Relaxed structures: amorphous SiO2/HfO2 with an oxide layer of 75% Ba and 25% Te

Each slab has the added oxide between SiO2 below and HfO2 above. Learned potentials melted, quenched and relaxed it. DFT then relaxed only its middle, for up to 12 steps.

A slab (Ba6Hf24O106Si24Te2), relaxed in r2SCAN:
162
Lattice="10.5 0 0 0 10.5 0 0 0 30" pbc="T T F"
O 6.786 10.088 5.303
O 1.712 0.873 5.431
O 9.535 0.22 5.508
O 4.285 0.281 5.496
O 4.627 8.132 5.562
O 4.343 5.45 5.81
O 7.779 2.079 5.862
O 3.583 2.873 5.855
O 2.183 6.984 5.878
Si 5.308 9.598 5.913
Si 8.001 0.454 6.041
Si 3.167 1.306 6.064
Si 0.483 0.132 6.243
O 9.868 6.897 6.187
Si 3.774 6.914 6.274
O 8.024 4.979 6.454
O 0.832 9.074 6.516
Si 4.42 4.039 6.638
Si 0.841 7.464 6.665
Si 7.532 3.424 6.786
O 5.934 3.531 6.844
Si 8.569 6.41 7.076
O 7.524 7.674 7.318
O 5.565 9.463 7.51
O 7.997 10.326 7.57
O 0.487 0.898 7.689
O 3.092 1.121 7.669
O 3.866 6.94 7.918
O 8.294 2.97 8.137
Si 7.041 9.083 8.072
O 3.903 4.361 8.152
O 1.005 6.893 8.189
Si 1.804 0.98 8.634
O 9.058 6.115 8.587
O 0.074 4.205 9.037
Si 3.947 5.738 9.025
Si 0.064 5.863 9.075
Si 9.257 3.26 9.426
O 1.981 10.155 9.547
O 1.914 2.251 9.632
O 6.914 9.028 9.681
O 5.344 5.919 9.843
O 9.635 1.823 10.097
O 2.777 5.668 10.143
O 4.374 9.442 10.347
O 8.477 4.031 10.618
O 0.161 6.391 10.568
Si 2.952 9.96 10.833
Si 5.891 9.271 10.968
Si 2.249 2.239 11.21
Si 5.634 6.282 11.406
O 3.176 0.941 11.547
O 10.343 10.167 11.483
Si 10.05 1.262 11.571
O 3.033 3.542 11.714
Si 2.951 5.154 11.686
O 5.747 7.832 11.732
O 7.05 5.743 11.891
O 2.187 9.043 11.935
O 0.869 2.112 12.023
Si 8.187 4.647 12.074
O 6.296 10.304 12.079
O 4.375 5.665 12.243
Si 0.224 6.296 12.153
O 1.683 5.674 12.548
Si 0.699 9.288 12.611
O 9.008 1.517 12.747
O 9.54 5.329 12.704
O 0 7.786 12.713
O 7.592 3.605 13.137
Si 8.216 2.321 13.915
Ba 8.187 9.245 13.954
O 0.491 9.969 14.003
Ba 4.678 0.796 14.124
O 7.145 1.271 14.494
Te 3.353 7.338 14.83
O 3.526 9.195 14.874
O 8.938 2.779 15.282
Te 2.4 3.105 15.603
O 1.667 7.206 15.593
O 3.982 4.027 15.764
O 8.065 7.582 15.76
O 4.507 7.069 16.299
O 2.98 1.435 16.358
Ba 9.945 5.712 16.464
Ba 1.091 9.794 16.53
O 8.621 10.263 16.543
Hf 7.818 1.519 16.594
O 5.847 1.376 16.8
O 1.237 3.779 16.867
Hf 8.077 8.394 17.549
Ba 5.907 4.601 17.58
O 10.111 7.972 17.749
Hf 4.353 1.149 18.119
O 8.229 2.694 18.149
Hf 4.278 7.913 18.144
O 6.035 9.033 18.169
O 3.258 9.825 18.222
O 7.767 6.598 18.466
O 2.5 6.962 18.723
O 3.271 2.641 18.817
O 4.926 6.26 18.971
O 8.185 9.667 19.309
O 5.792 2.51 19.362
Ba 0.731 3.143 19.441
Hf 0.647 7.446 19.434
O 10.161 5.674 19.455
O 0.803 9.639 19.582
O 4.552 0.481 20.103
Hf 7.725 2.492 20.13
Hf 6.226 9.52 20.206
O 9.511 1.464 20.289
O 4.425 8.395 20.262
Hf 8.398 6.304 20.36
Hf 2.789 9.789 20.386
Hf 3.598 6.108 20.523
Hf 9.584 10.006 20.64
Hf 4.08 2.829 20.654
O 7.688 4.415 20.773
O 9.693 7.893 20.767
O 2.318 4.506 20.862
O 4.851 4.566 20.903
O 7.055 0.773 21.015
O 2.138 1.077 21.007
O 2.041 7.854 21.02
O 7.054 7.868 20.99
O 3.299 2.711 22.595
O 8.55 2.707 22.591
O 3.3 6.209 22.594
O 8.549 6.205 22.592
O 3.299 9.708 22.594
O 8.549 9.705 22.592
O 0.771 2.707 22.791
O 6.022 2.706 22.789
O 0.771 6.208 22.789
O 6.02 6.206 22.787
O 0.771 9.708 22.79
O 6.02 9.706 22.788
Hf 1.883 0.958 23.078
Hf 7.134 0.956 23.074
Hf 1.884 4.459 23.078
Hf 7.135 4.456 23.074
Hf 1.885 7.958 23.077
Hf 7.134 7.957 23.075
Hf 4.549 2.706 24.179
Hf 9.797 2.706 24.178
Hf 4.548 6.206 24.178
Hf 9.796 6.205 24.177
Hf 4.548 9.706 24.179
Hf 9.798 9.705 24.179
O 8.499 0.959 24.549
O 8.5 7.957 24.55
O 0.442 0.956 24.602
O 3.25 0.96 24.552
O 5.692 0.956 24.6
O 0.441 4.457 24.6
O 3.25 4.463 24.554
O 5.692 4.455 24.6
O 8.5 4.458 24.55
O 0.442 7.957 24.602
O 3.251 7.959 24.553
O 5.693 7.955 24.598

A slab (Ba6Hf24O106Si24Te2), relaxed in r2SCAN:
162
Lattice="10.5 0 0 0 10.5 0 0 0 30" pbc="T T F"
O 10.209 9.089 5.436
O 7.659 10.104 5.426
O 9.969 1.146 5.523
O 5.818 1.536 5.541
O 5.078 9.391 5.501
O 4.571 6.675 5.617
O 2.568 8.235 5.636
O 1.618 2.688 5.786
Si 6.171 0 6.002
O 4.926 4.071 5.987
O 2.42 5.132 6.027
Si 9.177 10.267 5.956
Si 4.148 8.184 6.09
O 7.561 3.459 6.175
Si 1.2 8.951 6.15
O 1.77 10.483 6.162
Si 0.911 1.338 6.292
Si 6.017 2.934 6.38
Si 4.015 5.354 6.405
Si 1.333 4.062 6.621
O 10.188 4.301 6.628
Si 8.727 3.839 7.265
O 0.701 8.116 7.454
O 6.209 0.022 7.632
O 9.097 10.41 7.596
O 4.386 8.223 7.713
O 0.667 1.459 7.892
O 5.759 2.565 7.951
O 4.184 5.686 8.014
O 1.819 3.884 8.142
O 8.077 5.046 8.126
O 8.884 2.545 8.238
Si 9.695 1.157 8.482
Si 5.887 1.155 8.742
Si 4.749 7.035 8.773
O 6.361 6.863 8.983
Si 0.97 7.788 8.989
O 1.406 6.244 9.183
Si 7.402 5.706 9.428
Si 1.506 4.662 9.544
O 2.154 8.695 9.548
O 4.556 0.919 9.637
O 10.149 8.268 9.717
O 7.102 1.136 9.788
O 9.612 0.716 10.043
O 0.051 4.338 10.226
O 4.257 7.415 10.274
O 6.793 4.583 10.399
O 8.369 6.552 10.435
O 7.855 9.203 10.493
O 2.615 4.235 10.644
Si 8.154 0.306 10.659
Si 8.955 8.023 10.701
Si 2.979 8.285 10.89
Si 4.136 0.7 11.192
O 3.416 9.774 11.388
O 3.081 1.817 11.705
Si 10.262 4.296 11.841
Si 7.124 4.15 11.953
O 6.361 2.745 12.139
Si 2.584 3.365 12.059
O 8.742 3.803 12.081
O 2.31 7.595 12.12
O 5.415 0.427 12.157
O 8.012 0.664 12.221
O 9.348 8.134 12.252
O 0.933 3.3 12.432
O 10.437 5.742 12.563
Ba 6.263 7.561 12.671
Si 6.613 1.315 12.839
O 6.548 5.159 13.025
O 3.4 3.969 13.259
Si 9.848 7.039 13.394
Ba 1.785 9.759 13.712
O 8.499 6.725 14.237
O 4.439 8.209 14.339
O 6.604 1.352 14.403
O 0.4 7.729 14.361
Ba 2.42 5.999 14.58
O 10.32 0.117 15.201
Ba 5.56 3.664 15.243
O 3.634 0.185 15.45
Te 8.592 9.998 15.498
O 0.181 5.241 15.685
Te 4.803 9.294 15.822
Ba 10.113 2.837 16.032
Hf 9.167 6.258 16.164
O 3.372 4.445 16.487
O 8.002 4.709 16.567
O 8.635 8.375 16.599
O 8.216 0.902 16.663
O 3.686 8.35 16.985
Ba 2.853 1.215 17.881
O 1.248 3.147 18.197
Hf 2.664 4.666 18.285
O 9.323 6.377 18.255
O 9.206 2.872 18.419
O 1.465 6.426 18.355
O 6.706 2.817 18.451
O 6.84 6.506 18.48
O 1.654 9.611 18.514
O 6.833 9.819 18.477
O 9.382 9.934 18.574
Hf 7.961 4.572 18.687
Hf 8.169 1.105 18.788
Hf 2.749 7.941 18.813
Hf 8.244 8.208 18.774
O 3.942 6.124 19.006
O 3.912 3.428 19.188
O 4.519 0.921 19.655
O 4.407 8.372 19.914
Hf 5.473 2.707 20.017
Hf 0.237 2.898 19.977
Hf 0.192 6.301 19.998
Hf 5.58 6.543 19.996
Hf 0.34 9.951 20.014
Hf 5.655 9.904 20.077
O 9.422 4.663 20.156
O 9.637 8.069 20.209
O 9.577 1.189 20.25
O 1.548 1.19 20.431
O 6.555 4.648 20.358
O 1.525 4.65 20.44
O 6.929 1.109 20.508
O 1.646 8.019 20.53
O 6.935 8.137 20.5
O 0.435 2.879 22.137
O 5.686 2.882 22.141
O 0.441 6.382 22.14
O 5.689 6.38 22.14
O 0.438 9.884 22.14
O 5.689 9.883 22.142
O 2.964 2.881 22.339
O 8.215 2.88 22.337
O 2.968 6.38 22.338
O 8.217 6.381 22.335
O 2.967 9.882 22.338
O 8.216 9.881 22.344
Hf 1.853 1.13 22.623
Hf 7.104 1.131 22.627
Hf 1.854 4.631 22.624
Hf 7.103 4.631 22.624
Hf 1.855 8.131 22.624
Hf 7.105 8.13 22.625
Hf 4.439 2.88 23.728
Hf 9.69 2.879 23.724
Hf 4.441 6.379 23.727
Hf 9.69 6.379 23.725
Hf 4.441 9.881 23.727
Hf 9.693 9.88 23.728
O 0.489 1.132 24.097
O 5.737 1.132 24.099
O 0.486 4.63 24.095
O 5.736 4.63 24.097
O 8.545 4.631 24.148
O 0.488 8.132 24.096
O 3.297 8.131 24.149
O 5.738 8.129 24.098
O 3.295 1.131 24.15
O 8.547 1.133 24.152
O 3.294 4.631 24.153
O 8.546 8.128 24.151

A slab (Ba6Hf24O106Si24Te2), relaxed in r2SCAN:
162
Lattice="10.5 0 0 0 10.5 0 0 0 30" pbc="T T F"
O 7.376 3.233 5.074
O 6.539 0.26 5.482
Si 7.037 1.801 5.859
O 9.09 5.178 5.974
O 6.461 5.6 6.028
Si 7.638 4.477 6.115
O 8.537 1.467 6.387
O 10.352 9.984 6.443
O 4.227 7.091 6.488
O 6.605 8.215 6.546
O 5.668 2.308 6.599
O 0.634 2.072 6.667
O 10.481 7.232 6.702
Si 6.073 9.755 6.698
O 4.453 9.65 6.835
Si 5.798 6.813 6.857
Si 9.944 0.983 6.973
O 2.06 8.692 6.969
O 3.15 3.108 7.064
O 0.946 4.693 7.076
Si 10.15 5.696 7.099
Si 0.469 8.68 7.219
Si 3.575 8.362 7.305
Si 1.544 3.213 7.405
O 7.687 3.846 7.613
Si 4.573 2.698 7.725
O 6.627 10.364 8.114
O 5.784 6.479 8.464
O 9.738 0.863 8.574
O 5.279 3.87 8.639
O 9.519 5.755 8.592
O 4.537 1.378 8.68
O 0.088 8.867 8.801
O 3.736 7.984 8.894
O 1.504 2.949 8.992
Si 6.876 3.673 8.997
Si 5.978 0.838 9.246
O 6.955 2.118 9.431
Si 4.583 6.737 9.573
Si 10.166 10.24 9.626
O 7.636 4.508 10.116
Si 8.84 5.629 10.072
O 3.74 5.563 10.151
O 0.944 0.474 10.345
Si 1.435 2.112 10.414
O 8.006 6.925 10.559
O 8.878 9.992 10.562
O 6.232 0.136 10.716
O 5.371 7.597 10.727
O 2.886 2.005 11.017
O 9.967 5.303 11.155
O 0.377 2.881 11.388
Ba 3.622 10.083 11.379
Si 6.745 7.251 11.536
Si 7.619 10.12 11.563
O 7.094 8.714 12.109
Ba 3.954 4.077 12.169
Si 0.259 4.308 12.184
O 1.601 4.927 12.762
O 6.359 6.372 12.828
O 8.14 0.18 13.002
O 4.501 1.314 13.056
O 9.74 4.172 13.504
O 9.947 8.661 13.685
O 4.154 8.654 13.789
Si 8.654 9.484 14.089
Hf 5.657 7.505 14.481
Si 4.705 1.526 14.588
O 0.024 1.909 14.579
O 7.435 8.525 14.675
Te 2.574 9.671 14.686
Ba 0.463 6.602 14.841
Si 9.778 3.332 14.886
O 4.182 3.029 15.1
O 5.032 5.593 15.08
O 6.172 1.33 15.206
O 8.202 3.092 15.32
O 3.774 0.431 15.473
O 9.053 10.365 15.467
Si 10.352 0.812 15.787
O 2.569 8.291 15.938
O 1.264 0.05 16.016
Si 4.772 4.307 15.995
O 10.474 4.15 16.113
O 5.396 8.063 16.377
Te 7.23 2.142 16.657
O 6.093 3.67 16.761
O 9.943 1.664 17.078
O 3.686 4.549 17.175
O 10.147 7.356 17.152
Ba 7.917 8.586 17.321
Hf 3.838 8.207 17.6
Ba 3.096 1.887 17.771
Hf 10.157 3.45 18.093
O 4.058 9.971 18.386
O 8.121 2.957 18.471
O 2.269 7.165 18.558
O 9.048 5.368 18.675
O 4.842 6.819 18.689
O 1.245 4.82 18.795
Hf 0.171 6.668 18.881
Hf 3.399 5.351 19.048
O 8.389 0.056 19.068
O 0.961 2.342 19.14
O 5.36 1.682 19.261
O 5.547 4.534 19.605
O 9.905 8.235 19.913
Hf 7.652 4.66 19.989
O 6.624 8.673 20.044
Ba 1.617 9.851 20.126
O 3.123 3.602 20.171
Hf 5.16 10.312 20.21
Hf 8.479 1.713 20.254
O 9.614 3.441 20.356
Hf 5.226 7.18 20.642
O 4.009 8.72 20.63
Hf 1.079 3.938 20.714
Hf 8.478 9.34 20.666
Hf 5.005 2.928 20.753
O 7.067 3.039 21.028
O 0.268 5.745 20.992
O 3.58 6.038 21.018
O 6.998 0.484 21.141
O 9.963 0.521 21.065
O 3.714 0.97 21.092
O 7.029 6.198 21.09
O 1.69 4.543 22.712
O 5.184 4.543 22.711
O 8.687 4.548 22.706
O 1.684 9.794 22.709
O 5.193 9.795 22.707
O 8.683 9.796 22.709
O 1.686 1.819 22.909
O 5.189 1.819 22.903
O 8.687 1.824 22.894
O 1.689 7.069 22.905
O 5.187 7.071 22.901
O 8.686 7.071 22.902
Hf 3.436 0.706 23.192
Hf 6.939 0.704 23.192
Hf 10.434 0.706 23.193
Hf 3.438 5.954 23.197
Hf 6.936 5.955 23.192
Hf 10.437 5.957 23.192
Hf 1.687 3.292 24.297
Hf 5.189 3.288 24.294
Hf 8.687 3.29 24.288
Hf 1.687 8.54 24.292
Hf 5.188 8.54 24.292
Hf 8.686 8.541 24.293
O 3.439 2.141 24.72
O 6.941 2.139 24.717
O 10.432 2.142 24.72
O 3.436 4.582 24.671
O 6.935 4.581 24.662
O 10.435 4.584 24.664
O 3.439 7.392 24.72
O 6.936 7.39 24.719
O 10.437 7.392 24.718
O 3.437 9.833 24.661
O 6.936 9.832 24.668
O 10.432 9.833 24.665

A slab (Ba6Hf24O106Si24Te2), relaxed in r2SCAN:
162
Lattice="10.5 0 0 0 10.5 0 0 0 30" pbc="T T F"
O 6.931 1.698 5.381
O 6.355 4.455 5.611
O 7.755 9.486 5.605
O 8.863 3.273 5.73
O 6.727 7.056 5.88
Si 7.271 3.165 6.025
O 9.401 7.14 5.968
Si 6.895 0.259 6.183
O 0.881 2.665 6.218
O 5.298 10.439 6.185
O 4.234 6.1 6.295
Si 8.002 7.991 6.267
Si 5.842 5.8 6.426
O 1.516 6.285 6.434
O 3.029 1.208 6.803
O 3.01 3.944 6.825
Si 10.006 3.238 6.867
Si 2.876 5.554 7.019
Si 10.464 6.344 6.974
Si 2.219 2.569 7.137
O 10.113 4.796 7.313
Si 4.367 0.51 7.388
O 7.133 3.147 7.638
O 7.339 0.576 7.742
O 8.03 8.326 7.852
O 6.109 5.636 8.013
O 9.803 2.257 8.186
O 5.075 1.674 8.291
O 10.271 7.116 8.398
O 4.183 9.731 8.351
Si 6.678 1.872 8.508
O 2.779 5.827 8.619
O 1.797 2.549 8.717
Si 8.895 7.682 9.057
O 5.885 7.898 9.284
Si 6.455 6.388 9.397
Si 0.294 2.394 9.469
O 8.058 6.42 9.611
Si 4.542 8.767 9.588
O 0.302 0.923 10.128
O 6.999 1.985 10.108
Si 2.573 6.349 10.15
O 3.61 7.588 10.142
O 9.112 8.721 10.271
O 10.441 3.563 10.432
O 2.272 9.691 10.458
O 5.966 5.532 10.688
O 1.218 7.202 10.71
Ba 3.907 2.987 10.802
O 4.796 9.837 10.755
Si 1.386 0.402 11.199
O 2.729 5.147 11.156
Si 1.682 8.571 11.505
O 8.559 0.404 11.705
Si 7.396 1.52 11.659
Si 8.537 9.257 11.699
O 2.262 1.538 11.85
O 6.933 8.921 11.798
O 0.65 9.706 12.126
Si 5.626 9.794 12.108
O 6.046 0.849 12.304
Ba 0.178 5.07 12.267
Si 6.141 5.864 12.296
O 4.985 6.928 12.584
O 7.664 2.747 12.676
O 7.593 6.315 12.828
O 2.564 8.024 12.752
O 5.734 4.456 13.019
O 9.091 8.468 12.971
O 4.775 9.305 13.409
Si 3.989 7.815 13.505
Si 6.724 3.425 13.896
Si 8.491 7.272 13.96
O 1.413 3.546 14.345
O 9.78 6.413 14.367
O 5.593 2.387 14.502
Te 3.616 3.003 14.759
O 3.78 7.175 14.923
O 7.531 4.118 15.04
O 7.516 7.86 15.094
O 3.299 1.295 15.414
Te 10.429 2.921 15.363
Ba 5.631 0.034 15.75
O 0.54 1.304 15.999
Ba 5.888 6.031 16.049
Ba 1.366 6.624 15.963
O 3.975 3.893 16.365
O 0.489 3.992 16.766
O 0.894 9.133 16.765
O 3.655 9.505 16.804
Hf 2.108 0.237 16.893
Ba 7.861 8.876 18.034
O 2.634 1.926 18.217
O 5.926 4.828 18.335
O 9.746 7.234 18.335
O 5.6 7.476 18.332
O 5.666 10.173 18.317
O 5.889 2.326 18.462
O 9.195 2.279 18.502
O 2.451 7.348 18.476
Hf 4.161 3.616 18.623
O 2.297 4.546 18.61
O 9.212 4.747 18.58
Hf 0.707 8.534 18.716
Hf 0.422 3.653 18.822
Hf 4.147 8.878 18.766
Hf 7.534 3.627 18.938
O 2.19 10.002 18.9
O 10.056 10.054 19.196
Hf 5.884 0.903 19.954
Hf 5.868 6.303 19.989
Hf 9.213 1.038 20.088
Hf 2.57 1.086 20.087
O 4.193 5.046 20.133
Hf 2.401 6.079 20.064
Hf 9.285 6.216 20.053
O 7.588 10.416 20.082
O 0.545 5.032 20.304
O 4.175 10.32 20.335
O 0.686 2.159 20.368
O 4.087 2.421 20.406
O 7.51 5.041 20.354
O 7.647 7.53 20.408
O 7.545 2.402 20.544
O 0.677 7.585 20.549
O 4.119 7.583 20.506
O 2.372 1.201 22.169
O 5.875 1.202 22.168
O 9.37 1.196 22.166
O 9.376 6.445 22.164
O 2.367 6.45 22.166
O 5.873 6.452 22.163
O 2.373 3.727 22.357
O 5.872 3.728 22.355
O 9.372 3.721 22.36
O 2.373 8.976 22.358
O 5.872 8.978 22.355
O 9.374 8.973 22.357
Hf 0.623 2.608 22.649
Hf 4.122 2.611 22.649
Hf 4.121 7.862 22.647
Hf 7.621 7.86 22.645
Hf 7.621 2.608 22.65
Hf 0.622 7.856 22.65
Hf 2.372 5.194 23.748
Hf 5.872 5.195 23.745
Hf 9.373 5.193 23.749
Hf 2.373 10.444 23.75
Hf 5.873 10.445 23.749
Hf 9.372 10.442 23.749
O 0.62 1.233 24.12
O 4.123 1.236 24.12
O 7.623 1.235 24.124
O 0.62 6.484 24.125
O 4.121 6.486 24.116
O 7.622 6.487 24.116
O 0.624 4.043 24.175
O 4.123 4.045 24.175
O 7.619 4.046 24.175
O 0.623 9.293 24.177
O 4.123 9.294 24.176
O 7.621 9.294 24.172

A slab (Ba6Hf24O106Si24Te2), relaxed in r2SCAN:
162
Lattice="10.5 0 0 0 10.5 0 0 0 30" pbc="T T F"
O 0.493 5.216 5.228
O 2.573 7.153 5.416
O 10.473 7.84 5.671
O 10.097 2.412 5.832
Si 1.056 6.641 5.854
O 5.292 7.533 5.936
O 3.752 9.564 5.968
O 7.954 8.522 6.081
Si 0.107 3.94 6.22
O 7.368 5.939 6.296
Si 3.743 7.962 6.268
O 5.491 1.182 6.434
Si 6.806 7.455 6.551
Si 9.496 8.738 6.623
O 10.063 10.273 6.558
O 2.925 1.389 6.707
Si 4.159 0.345 6.86
Si 9.605 1.288 6.94
O 1.523 3.655 6.924
O 8.011 1.134 6.968
O 6.892 3.44 7.088
O 9.396 4.462 7.158
Si 7.82 4.749 7.321
Si 6.64 1.864 7.365
O 1.114 6.364 7.445
Si 2.595 2.684 7.597
O 3.295 7.754 7.832
O 3.906 3.559 7.917
O 6.683 7.696 8.163
O 9.544 8.254 8.184
O 10.08 1.79 8.434
O 5.128 5.672 8.385
O 4.412 10.347 8.396
Si 2.109 6.927 8.578
O 7.615 5.301 8.839
O 6.284 1.548 8.931
O 2.072 2.208 9.034
Si 4.027 4.717 9.038
Si 6.416 6.373 9.047
O 2.727 5.626 9.312
O 1.279 7.879 9.547
Si 5.22 0.499 9.64
Si 0.677 1.761 9.621
Si 10.141 7.811 9.632
O 9.623 6.407 10.101
O 0.881 0.274 10.161
O 5.989 9.764 10.407
O 4.384 3.99 10.463
O 6.19 6.986 10.545
O 4.333 1.335 10.676
O 0.242 2.884 10.713
O 9.773 8.883 10.834
Si 5.643 8.415 11.263
O 4.072 8.34 11.539
Si 0.402 9.905 11.46
Si 4.155 2.737 11.556
Ba 8.376 1.808 12.004
O 1.331 5.056 12.02
Ba 8.437 6.096 12.011
O 2.542 2.709 12.072
Si 1.043 3.433 12.079
O 1.632 9.077 12.094
O 10.306 0.399 12.523
O 6.468 8.336 12.639
O 5.2 2.743 12.752
Si 3.013 8.584 12.787
O 10.492 3.114 13.243
O 2.728 7.044 13.343
Si 1.62 5.871 13.404
O 7.524 0.142 13.49
O 0.141 6.622 13.663
O 8.504 8.014 13.896
Si 7.227 9.131 13.895
O 3.497 9.552 13.944
Ba 1.508 0.932 14.47
O 2.008 4.765 14.502
Si 9.978 7.823 14.536
O 0.137 9.252 14.777
Ba 5.797 1.288 15.262
O 6.447 9.166 15.277
Ba 8.781 4.687 16.041
O 9.931 7.303 16.092
Ba 4.629 7.749 16.214
Te 2.957 4.513 16.273
O 7.25 2.764 16.607
O 1.865 3.014 16.596
O 2.177 6.17 16.718
O 6.862 6.255 16.712
O 1.563 9.69 16.838
Te 10.277 9.082 16.908
O 3.156 4.494 18.352
O 8.394 4.598 18.428
O 8.338 0.891 18.523
O 5.819 0.975 18.482
O 3.095 1.061 18.52
O 0.429 8.081 18.476
O 8.297 8.161 18.512
O 0.578 1.067 18.62
Hf 7.149 2.753 18.608
O 5.864 4.48 18.613
O 0.628 4.563 18.632
O 3.002 8.073 18.609
O 5.737 8.163 18.552
Hf 7.073 6.292 18.651
Hf 1.831 2.744 18.866
Hf 1.895 6.281 18.861
Hf 7.139 9.808 19.014
Hf 1.981 9.901 18.963
Hf 4.519 1.1 20.066
Hf 9.689 1.06 20.094
Hf 4.562 4.503 20.095
Hf 9.69 4.555 20.067
Hf 4.46 8.022 20.119
O 8.596 2.806 20.16
Hf 9.623 8.018 20.155
O 3.317 2.839 20.273
O 3.335 6.2 20.253
O 8.577 6.297 20.259
O 3.415 9.837 20.381
O 5.865 2.742 20.508
O 0.608 2.794 20.544
O 5.838 6.334 20.488
O 0.624 6.412 20.496
O 0.639 9.763 20.518
O 8.573 9.788 20.466
O 5.885 9.819 20.58
O 4.727 1.057 22.215
O 9.977 1.054 22.211
O 4.727 4.561 22.218
O 9.978 4.556 22.207
O 4.726 8.057 22.218
O 9.976 8.055 22.208
O 2.007 1.054 22.415
O 7.256 1.053 22.402
O 2.008 4.552 22.412
O 7.257 4.553 22.403
O 2.007 8.055 22.413
O 7.253 8.051 22.41
Hf 0.894 2.803 22.697
Hf 6.142 2.803 22.693
Hf 0.894 6.303 22.693
Hf 6.139 6.301 22.701
Hf 0.893 9.803 22.696
Hf 6.142 9.803 22.695
Hf 3.481 1.053 23.803
Hf 8.727 1.051 23.794
Hf 3.479 4.553 23.804
Hf 8.73 4.551 23.792
Hf 8.73 8.05 23.794
Hf 3.479 8.054 23.805
O 2.334 2.804 24.229
O 4.777 2.807 24.169
O 7.583 2.801 24.216
O 10.025 2.806 24.167
O 2.333 6.304 24.224
O 4.776 6.304 24.179
O 7.584 6.299 24.222
O 10.025 6.301 24.165
O 2.335 9.804 24.228
O 4.778 9.806 24.174
O 7.585 9.804 24.217
O 10.026 9.8 24.168

A slab (Ba6Hf24O106Si24Te2), relaxed in r2SCAN:
162
Lattice="10.5 0 0 0 10.5 0 0 0 30" pbc="T T F"
O 1.396 0.926 5.344
O 4.021 1.155 5.386
O 2.792 8.955 5.391
O 6.609 2.054 5.539
O 0.823 3.657 5.649
Si 2.76 0.124 5.804
O 9.337 1.757 5.791
O 4.261 6.503 5.841
O 4.731 3.863 5.914
Si 0.438 2.083 6.034
Si 5.057 2.26 6.072
O 1.676 6.366 6.238
Si 2.963 7.455 6.221
Si 7.914 2.068 6.544
O 9.622 5.495 6.45
Si 0.707 5.04 6.588
Si 5.08 5.308 6.639
O 6.716 5.609 6.652
O 8.079 3.522 7.248
Si 8.201 5.135 7.221
O 2.84 0.066 7.423
O 0.707 1.94 7.616
O 7.493 1.018 7.735
O 5.08 1.998 7.685
O 3.342 8.028 7.699
O 5.368 9.921 7.998
O 1.086 4.467 8.1
O 4.499 5.243 8.168
Si 3.788 9.513 8.192
Si 6.01 0.874 8.414
O 8.447 5.785 8.678
Si 0.792 3.009 8.819
Si 3.419 4.705 9.381
O 2.464 3.27 9.496
O 2.471 5.984 9.716
O 8.18 8.195 9.812
O 3.531 9.565 9.774
O 10.263 2.6 9.93
Si 7.77 6.603 9.898
O 6.048 1.138 9.992
O 6.194 6.376 9.951
O 9.629 10.433 10.417
O 4.386 4.701 10.715
O 0.139 6.376 10.797
Si 9.709 1.467 10.967
Si 1.721 6.519 11.041
Si 8.667 9.223 10.979
Si 5.194 6.081 11.209
Si 3.424 8.821 11.23
O 8.219 1.967 11.3
O 8.254 6.031 11.334
O 4.418 7.506 11.322
O 1.963 8.095 11.287
Si 6.853 1.081 11.415
O 7.374 10.014 11.612
Si 9.566 6.683 11.982
O 9.429 8.316 12.095
O 0.257 1.508 12.198
O 3.608 9.937 12.338
Ba 3.436 2.154 12.389
O 2.038 5.631 12.382
O 5.944 1.556 12.611
O 5.834 5.662 12.619
O 10.055 5.907 13.318
O 0.995 3.591 13.557
Si 0.181 2.18 13.703
Si 1.073 5.245 13.671
O 7.381 7.512 13.918
Si 6.099 6.537 14.042
Ba 5.763 9.627 14.007
O 9.246 2.286 14.306
O 4.726 7.328 14.343
O 1.099 1.127 14.643
O 3.795 3.098 14.848
Ba 6.787 3.081 14.845
Te 1.934 9.801 14.882
O 3.557 0.056 15.093
O 1.447 5.842 15.068
O 6.418 5.501 15.24
Ba 8.839 6.476 15.874
O 6.996 0.708 15.99
Ba 3.753 5.933 16.213
Te 3.555 2.372 16.56
Ba 9.697 1.376 16.693
O 1.478 9.504 16.682
O 8.643 3.894 16.892
O 5.621 9.062 16.97
O 1.936 3.329 17.071
O 8.383 9.302 17.136
Si 6.91 10.041 17.058
O 5.02 3.505 17.157
O 3.398 7.729 18.549
O 6.719 0.064 18.645
O 10.386 7.785 18.675
Hf 8.656 4.043 18.789
O 0.047 5.078 18.797
O 6.844 5.21 18.825
O 0.008 10.326 18.843
O 3.502 2.526 18.946
O 3.414 5.013 18.905
Hf 1.702 8.995 18.886
O 3.399 10.259 18.861
O 6.993 8.012 19.035
Hf 5.055 8.922 18.973
Hf 1.7 3.76 19.119
Hf 8.817 8.968 19.146
O 10.062 2.538 19.161
Hf 5.261 3.744 19.235
O 7.204 2.683 19.334
Hf 3.392 6.419 20.331
Hf 10.461 6.405 20.334
Hf 0.073 1.061 20.407
Hf 3.426 1.111 20.369
Hf 6.76 1.069 20.408
Hf 6.941 6.484 20.386
O 1.691 7.591 20.434
O 5.084 7.523 20.503
O 1.692 2.284 20.565
O 8.645 0.021 20.716
O 5.152 2.262 20.701
O 8.787 7.596 20.677
O 1.671 5.039 20.835
O 5.19 5.031 20.849
O 8.696 5.052 20.777
O 1.686 10.236 20.784
O 5.193 10.214 20.766
O 3.436 0.928 22.491
O 6.926 0.929 22.491
O 10.426 0.928 22.489
O 3.434 6.177 22.49
O 6.928 6.179 22.49
O 10.431 6.179 22.488
O 3.433 3.647 22.68
O 6.935 3.648 22.682
O 10.431 3.648 22.678
O 3.43 8.899 22.689
O 6.924 8.898 22.69
O 10.426 8.899 22.692
Hf 1.682 4.762 22.966
Hf 5.183 4.765 22.966
Hf 8.682 4.763 22.968
Hf 1.678 10.01 22.973
Hf 5.178 10.015 22.978
Hf 8.675 10.011 22.975
Hf 3.43 2.176 24.073
Hf 6.93 2.177 24.075
Hf 10.428 2.175 24.072
Hf 3.429 7.423 24.078
Hf 6.925 7.423 24.079
Hf 10.427 7.422 24.078
O 1.678 0.876 24.445
O 8.676 0.877 24.448
O 1.678 6.123 24.444
O 5.179 6.125 24.448
O 8.679 6.125 24.446
O 5.179 0.88 24.454
O 1.679 3.318 24.491
O 5.181 3.323 24.493
O 8.683 3.321 24.497
O 1.678 8.566 24.501
O 5.175 8.57 24.507
O 8.674 8.567 24.502
